Relaxed structures from a DFT study of a stack of amorphous HfO2 between W(110) electrodes

They can include metastable forms and reference structures, such as a clean host or a free molecule. Learned potentials proposed many of the starting structures, and made any amorphous part.

A periodic cell (Hf52O104W80), relaxed in r2SCAN:
236
Lattice="10.3903 0 0 -0.9665 10.9352 0 0.1414 0.2053 28.308" pbc="T T T"
W 7.88 0.457 0.128
W 2.556 1.855 0.119
W -0.112 2.638 0.124
W 4.912 3.911 0.076
W 7.373 5.875 0.115
W 4.428 9.413 0.145
W 1.788 10.097 0.095
W 5.166 1.184 0.165
W 6.112 4.936 2.235
W 3.458 5.653 2.218
W 0.798 6.331 2.161
W 8.554 7.008 2.226
W 5.872 7.674 2.212
W 0.53 9.063 2.18
W 8.291 9.711 2.232
W 3.944 0.178 2.322
W 1.28 0.854 2.279
W 9.01 1.525 2.277
W 6.387 2.23 2.282
W 3.718 2.922 2.284
W 1.041 3.594 2.261
W 8.783 4.263 2.28
W 3.192 8.354 2.251
W 5.64 10.404 2.287
W 7.818 0.514 4.507
W 5.155 1.195 4.52
W 2.485 1.89 4.515
W -0.155 2.551 4.518
W 7.569 3.246 4.518
W 4.918 3.926 4.498
W 2.246 4.623 4.469
W -0.401 5.289 4.482
W 7.323 5.979 4.457
W 4.671 6.651 4.464
W 1.989 7.358 4.468
W -0.655 8.029 4.458
W 7.08 8.712 4.465
W 4.42 9.39 4.483
W 1.746 10.088 4.502
W -0.889 10.76 4.506
W 3.91 0.195 6.744
W 3.707 2.893 6.743
W 1.08 3.57 6.75
W 8.793 4.26 6.705
W 3.447 5.648 6.719
W 0.804 6.341 6.701
W 8.511 6.996 6.667
W 5.859 7.662 6.676
W 3.173 8.372 6.7
W 8.278 9.753 6.733
W 5.629 10.434 6.696
W 1.281 0.863 6.791
W 9.006 1.547 6.792
W 6.391 2.2 6.796
W 6.139 4.918 6.76
W 0.554 9.06 6.751
W 9.594 7.907 8.846
W 4.479 9.428 8.797
W 4.896 3.918 8.891
W 2.288 4.696 8.858
W 9.966 5.286 8.866
W 7.34 5.886 8.869
W 4.6 6.778 8.864
W 7.046 8.728 8.857
W 5.106 1.173 8.982
W -0.074 2.666 8.991
W 2.022 7.365 9.018
W 1.753 10.07 8.975
W -0.832 10.792 8.956
W 7.797 0.448 9.09
W 2.561 1.869 9.185
W 7.683 3.18 9.197
O 5.634 5.49 10.14
O 8.213 8.437 10.597
O 1.795 8.733 10.695
O 3.949 1.664 10.849
O 1.118 2.318 10.817
O 8.045 0.378 11.121
O 7.571 2.976 11.167
O -0.671 10.855 11.26
Hf -0.218 8.807 11.358
Hf 3.807 9.078 11.521
Hf 9.429 1.834 11.568
Hf 0.525 5.216 11.623
Hf 5.959 1.679 11.773
Hf 6.925 9.372 12.006
Hf 5.414 5.771 12.145
O 5.55 7.862 12.103
Hf 2.086 0.929 12.17
O 2.428 5.327 12.209
O -0.02 6.996 12.338
O 5.103 10.47 12.289
O 5.341 3.645 12.526
O 9.754 3.74 12.537
O 7.246 5.598 12.504
O 2.601 10.477 12.467
O 3.082 7.955 13.106
O 8.827 8.804 13.069
O 7.525 1.856 13.32
O 0.082 1.425 13.405
O 2.452 2.478 13.42
Hf 7.715 3.91 13.537
O 0.571 10.256 13.655
O 5.051 1.456 13.8
O 7.098 10.258 13.832
Hf 2.471 6.175 14.034
O 0.516 5.323 14.056
O 4.564 5.614 14.071
Hf 9.6 7.161 14.313
Hf 2.338 9.441 14.253
Hf 4.226 3.219 14.35
Hf 0.668 3.311 14.413
Hf 9.068 10.538 14.417
Hf 6.609 0.499 14.663
O 8.259 5.735 14.808
O 1.186 7.706 14.752
O 9.064 3.333 15.027
O 6.258 3.742 15.07
O 2.519 4.35 15.131
O 4.225 9.961 15.138
O 9.099 8.82 15.612
Hf 5.442 6.1 15.912
O 3.462 7.182 15.865
O 6.132 8.018 15.921
O 8.642 0.262 15.963
O 0.831 0.705 16.102
O 3.501 2.095 16.085
O 1.839 9.565 16.287
O -0.258 6.501 16.403
O 6.386 1.378 16.55
Hf 9.088 4.825 16.517
O 0.509 3.593 16.559
O 4.538 4.431 16.725
Hf 4.296 8.815 16.853
O 7.033 5.281 17.047
Hf 1.361 7.574 16.958
Hf 7.606 9.12 16.953
Hf 2.663 0.617 17.12
Hf 6.234 3.307 17.175
Hf 9.726 1.393 17.262
Hf 2.551 3.969 17.258
O 8.383 2.99 17.598
O 2.065 5.867 17.834
O 5.84 9.734 17.809
O 3.417 10.588 17.825
O 5.099 6.793 17.983
O 1.972 2.265 18.186
O 7.866 7.714 18.304
O 8.438 10.516 18.283
Hf 6.052 0.566 18.487
O 3.01 8.194 18.458
O 0.465 8.217 18.595
O 5.163 2.366 18.655
O 9.018 5.388 18.759
Hf 6.73 6.094 19.02
O 3.504 4.339 19.164
O 1.242 11.026 19.164
O 9.925 1.716 19.374
O 6.766 4.085 19.418
Hf 3.394 6.369 19.496
Hf 9.446 7.358 19.622
Hf 8.944 3.571 19.686
O 7.458 1.011 19.845
Hf 2.642 9.725 19.761
O 0.669 3.831 19.941
Hf 1.604 1.913 20.166
O 4.215 10.869 20.245
Hf 8.2 10.847 20.32
Hf 4.882 3.589 20.426
O 5.189 5.934 20.47
O 9.143 9.069 20.674
O 7.563 6.878 20.791
O 3.455 2.088 20.996
O 2.343 5.963 21.093
O 3.942 8.269 21.051
O -0.216 6.516 21.251
O 6.558 9.666 21.34
O 0.597 0.418 21.372
O 9.043 4.282 21.486
O 1.65 9.46 21.504
Hf 6.498 0.601 21.739
Hf 0.881 4.845 21.707
O 6.184 2.585 21.756
Hf 5.786 7.768 21.769
O 8.567 1.134 22.103
O 1.324 2.803 22.248
O 4.241 4.066 22.409
Hf -0.218 9.345 22.398
Hf 8.537 5.931 22.674
O 4.681 0.21 22.765
Hf 10.281 1.484 23.043
O 6.479 6.158 23.011
Hf 3.115 9.237 23.005
Hf 3.492 2.174 23.132
O 9.252 7.784 23.261
Hf 5.987 4.086 23.464
O 4.969 8.499 23.5
O 0.024 5.305 23.627
O 7.956 4.091 23.719
O 9.171 10.515 23.756
O 1.155 8.801 23.875
O 2.08 0.975 24.117
O 5.288 2.299 24.315
O 10.169 2.555 24.718
O 2.834 3.507 24.721
O 2.143 6.496 24.834
Hf 0.238 7.094 24.817
O 6.348 10.878 24.87
O 3.133 9.675 24.983
O 8.631 6.16 25.097
O 5.474 4.855 25.233
Hf 9.149 4.176 25.43
Hf 1.137 10.181 25.611
Hf 3.485 5.346 25.66
Hf 5.004 9.219 25.655
Hf 8.212 10.166 25.669
Hf 6.442 1.523 25.813
Hf 1.556 2.361 25.841
O 7.026 8.5 25.797
Hf 6.717 6.457 25.874
O -0.501 8.832 25.877
O 4.723 7.145 26
O 7.658 3.078 26.131
O 0.437 0.411 26.176
O 2.871 0.88 26.692
O 0.504 4.177 26.688
O 4.457 10.983 26.77
O 0.475 6.911 26.993
W 7.73 3.383 28.226
W 4.737 6.934 28.23
W -0.544 8.335 28.153
W 2.474 4.695 28.267
W -0.277 5.475 28.281
W 2.14 7.527 28.265
W 7.197 8.851 28.264
W -0.784 11.085 28.266
